Relaxed surfaces of TiO2 (C2/m)

Miller indices refer to the conventional cell with roughly a = 15.0 Å, b = 3.7 Å, c = 10.3 Å, beta = 133.2°. A slab's termination, or an adsorbate's site, needn't be the most stable one. Unless it was free, the lattice is the bulk crystal's, which may come from another functional.

A (110) slab (60 O and 30 Ti atoms), relaxed in r2SCAN with the first 36 atoms held:
90
Lattice="7.598 0 0 -0.7619 7.8745 0 0 0 31.4087" pbc="T T F"
O 4.775 5.752 12.328
O 0.762 0.515 12.466
Ti 6.408 6.872 12.5
Ti 2.469 1.601 12.665
O 3.708 3.015 12.668
Ti 5.173 3.956 12.836
O -0.276 5.15 13.125
O 2.779 7.853 13.309
O 6.337 2.466 13.474
O 6.265 6.999 14.406
O 2.225 1.612 14.572
O 5.28 4.315 14.755
Ti -0.169 5.509 15.044
O 1.297 6.45 15.213
Ti 2.535 7.864 15.216
O 5.005 1.075 15.414
Ti 6.194 2.593 15.381
O 0.23 3.713 15.553
O 3.859 6.548 15.856
O 7.444 1.311 15.994
Ti 5.493 7.667 16.028
Ti 1.553 2.396 16.193
O 2.792 3.81 16.196
Ti 4.257 4.751 16.364
O 6.406 5.945 16.653
O 2.625 0.774 16.837
O 5.421 3.261 17.002
O 5.349 7.794 17.934
O 1.309 2.407 18.1
O 4.364 5.11 18.284
Ti 6.513 6.304 18.573
Ti 2.381 0.784 18.744
O 0.381 7.245 18.741
O 4.089 1.87 18.942
Ti 5.278 3.388 18.909
O 6.912 4.508 19.081
O 0.575 5.169 7.324
O 3.389 7.777 7.557
O 6.943 2.491 7.71
O 3.278 4.888 7.868
Ti 1.754 3.994 8.048
O 6.131 7.289 8.057
O 1.962 2.055 8.158
Ti 4.352 6.381 8.277
Ti 0.267 1.075 8.386
O 5.776 4.916 8.806
Ti -0.193 5.981 8.805
O 0.905 7.564 8.871
Ti 3.314 0.708 8.98
O 4.454 2.235 9.131
Ti 5.973 3.085 9.233
O 0.935 4.403 9.632
O 3.731 6.963 9.829
O 7.218 1.584 9.972
O -0.404 6.17 10.846
O 3.129 0.769 11.029
O 6.186 3.476 11.204
Ti 0.762 4.771 11.537
Ti 3.437 7.111 11.743
O 2.222 5.679 11.793
O 5.915 0.284 11.914
Ti 7.112 1.825 11.898
O 1.14 2.915 12.031
O 2.949 7.345 19.378
Ti 5.336 0.561 19.511
O 6.533 2.102 19.495
O 1.866 4.581 19.616
Ti 0.651 3.149 19.666
Ti 3.326 5.489 19.871
O 5.5 6.784 20.205
O 1.721 1.616 20.379
O 4.493 4.09 20.562
O 5.23 0.802 21.437
O 0.357 3.297 21.579
O 3.153 5.857 21.777
Ti 5.713 7.175 22.175
O 0.396 0.151 22.278
Ti 1.536 1.677 22.429
O 3.183 2.696 22.538
Ti 4.282 4.279 22.604
O 5.91 5.344 22.603
Ti 4.583 1.31 23.023
Ti -0.264 3.879 23.132
O 2.888 0.331 23.251
O 5.555 2.971 23.351
Ti 2.335 6.266 23.361
O 0.81 5.372 23.541
O 4.744 7.769 23.699
O 0.699 2.483 23.851
O 3.513 5.091 24.085
